Relaxed structures: Im-3m Mo(110) on P42/mnm ZnF2(100)

8 cells of Mo(110) on 4 of ZnF2(100), with [1-11] along [01-1]; the film is strained by +4.5% and +0.1% in the plane and −1.7% along its normal. The learned potential PET-MAD placed the film on the substrate, for up to three pairs of terminations. DFT then relaxed up to 6 Å on each side of the interface, with the rest of the substrate held and the rest of the film rigid, and the same atoms of each slab alone.

The interface (F64Mo48Zn32), relaxed in r2SCAN+rVV10:
144
Lattice="3.132 4.683 0 -9.3961 4.683 0 0 0 44.8" pbc="T T F"
F -3.135 1.724 7.145
F -0.003 1.724 7.145
F -6.267 6.407 7.145
F -3.135 6.407 7.145
Zn -1.568 2.306 8.118
Zn -7.832 6.989 8.118
Zn -4.7 6.989 8.118
Zn -1.568 6.989 8.118
F -6.265 3.37 8.995
F -3.133 3.37 8.995
F -0.001 3.37 8.995
F -6.265 8.053 8.995
F -1.565 0.973 9.608
F -7.829 5.656 9.608
F -4.696 5.656 9.608
F -1.565 5.656 9.608
Zn 0.001 0.006 10.493
Zn -6.263 4.689 10.493
Zn -3.131 4.689 10.493
Zn 0.001 4.689 10.493
F -4.696 3.747 11.396
F -1.564 3.748 11.396
F 1.568 3.748 11.396
F -4.696 8.43 11.396
F 0 1.41 11.931
F -6.264 6.093 11.931
F -3.132 6.093 11.931
F 0 6.093 11.931
Zn -4.698 2.342 12.838
Zn -1.566 2.341 12.838
Zn 1.566 2.341 12.838
Zn -4.698 7.024 12.838
F -6.264 3.265 13.761
F -3.132 3.265 13.761
F 0 3.265 13.761
F -6.264 7.948 13.761
F -1.566 0.923 14.256
F -7.83 5.606 14.256
F -4.698 5.606 14.256
F -1.566 5.606 14.256
Zn 0 0 15.179
Zn -6.264 4.683 15.179
Zn -3.132 4.683 15.179
Zn 0 4.683 15.179
F -4.698 3.76 16.103
F -1.566 3.759 16.103
F 1.566 3.76 16.103
F -4.698 8.443 16.103
F 0 1.418 16.597
F -6.264 6.101 16.597
F -3.132 6.101 16.597
F 0 6.101 16.597
Zn -4.698 2.342 17.521
Zn -1.566 2.341 17.521
Zn 1.566 2.341 17.521
Zn -4.698 7.024 17.521
F -6.264 3.265 18.444
F -3.132 3.265 18.444
F 0 3.265 18.444
F -6.264 7.948 18.444
F -1.566 0.923 18.939
F -7.83 5.606 18.939
F -4.698 5.606 18.939
F -1.566 5.606 18.939
Zn 0 0 19.862
Zn -6.264 4.683 19.862
Zn -3.132 4.683 19.862
Zn 0 4.683 19.862
F -4.706 3.74 20.817
F -1.581 3.806 20.818
F 1.577 3.805 20.784
F -4.696 8.471 20.819
F 0.023 1.507 21.204
F -3.189 6.119 21.23
F -0.001 6.116 21.249
F -6.266 6.167 21.22
Zn -1.528 2.388 22.182
Zn 1.594 2.394 22.187
Zn -1.626 6.877 22.186
Zn -4.734 7.011 22.228
F 0.069 3.295 23.13
F -3.219 2.979 23.228
F -3.154 7.802 23.208
F -6.242 7.937 23.21
F -1.471 0.825 23.397
F -7.795 5.511 23.449
F -1.715 5.254 23.509
F -4.773 5.383 23.455
Zn 0.048 4.892 24.477
Zn 0.052 0.179 24.561
Zn -3.414 4.368 24.607
Zn -6.338 4.637 24.559
F -1.296 2.968 25.276
F 1.558 2.764 25.499
F -2.408 6.512 25.547
F -5.082 7.049 25.506
Mo -5.167 3.62 26.832
Mo 0.041 2.238 26.866
Mo -2.579 2.839 26.929
Mo -7.901 4.177 26.878
Mo 1.728 4.739 26.864
Mo -0.923 5.463 26.939
Mo -3.851 5.846 26.917
Mo -6.529 6.373 26.899
Mo -0.437 3.777 28.973
Mo -3.165 4.378 29.026
Mo -8.678 5.521 29.017
Mo -4.352 7.306 29.023
Mo -7.107 7.872 28.988
Mo -1.999 1.433 29.065
Mo -5.929 4.956 29.05
Mo -1.639 6.728 29.062
Mo 0.139 2.321 31.197
Mo -2.602 2.906 31.199
Mo -5.348 3.486 31.209
Mo -8.107 4.07 31.2
Mo 1.691 4.648 31.209
Mo -1.038 5.244 31.208
Mo -3.793 5.832 31.21
Mo -6.525 6.41 31.195
Mo -2.024 1.433 33.378
Mo -0.458 3.775 33.378
Mo -3.198 4.36 33.378
Mo -5.939 4.946 33.378
Mo -8.679 5.531 33.378
Mo -1.632 6.702 33.378
Mo -4.373 7.287 33.378
Mo -7.113 7.872 33.378
Mo 0.133 2.309 35.589
Mo -2.607 2.895 35.589
Mo -5.348 3.48 35.589
Mo -8.088 4.066 35.589
Mo 1.699 4.651 35.589
Mo -1.041 5.236 35.589
Mo -3.782 5.822 35.589
Mo -6.522 6.407 35.589
Mo -2.021 1.434 37.641
Mo -0.455 3.775 37.641
Mo -3.195 4.36 37.641
Mo -5.936 4.946 37.641
Mo -8.676 5.531 37.641
Mo -1.629 6.702 37.641
Mo -4.37 7.287 37.641
Mo -7.11 7.873 37.641

The strained slab of Im-3m Mo(110) alone (Mo48), relaxed in r2SCAN+rVV10:
48
Lattice="3.132 4.683 0 -9.3961 4.683 0 0 0 24" pbc="T T F"
Mo 0.091 2.234 6.662
Mo -2.65 2.819 6.662
Mo -5.39 3.405 6.662
Mo 1.657 4.575 6.662
Mo -1.084 5.161 6.662
Mo -3.824 5.746 6.662
Mo -6.565 6.332 6.662
Mo -4.999 8.673 6.662
Mo -2.063 1.356 8.704
Mo -0.497 3.698 8.704
Mo -3.237 4.283 8.704
Mo -5.978 4.869 8.704
Mo -8.718 5.454 8.704
Mo -1.671 6.625 8.704
Mo -4.412 7.21 8.704
Mo -7.152 7.795 8.704
Mo 0.09 2.234 10.902
Mo -2.651 2.819 10.902
Mo -5.391 3.405 10.902
Mo 1.656 4.575 10.902
Mo -1.085 5.161 10.902
Mo -3.825 5.746 10.902
Mo -6.566 6.332 10.902
Mo -5 8.673 10.902
Mo -2.063 1.356 13.075
Mo -0.497 3.698 13.075
Mo -3.238 4.283 13.075
Mo -5.978 4.869 13.075
Mo -8.719 5.454 13.075
Mo -1.672 6.625 13.075
Mo -4.412 7.21 13.075
Mo -7.153 7.795 13.075
Mo 0.094 2.232 15.287
Mo -2.647 2.818 15.287
Mo -5.387 3.403 15.287
Mo 1.66 4.574 15.287
Mo -1.081 5.159 15.287
Mo -3.821 5.745 15.287
Mo -6.562 6.33 15.287
Mo -4.996 8.672 15.287
Mo -2.06 1.357 17.339
Mo -0.494 3.698 17.339
Mo -3.235 4.284 17.339
Mo -5.975 4.869 17.339
Mo -8.716 5.454 17.339
Mo -1.669 6.625 17.339
Mo -4.409 7.21 17.339
Mo -7.15 7.796 17.339
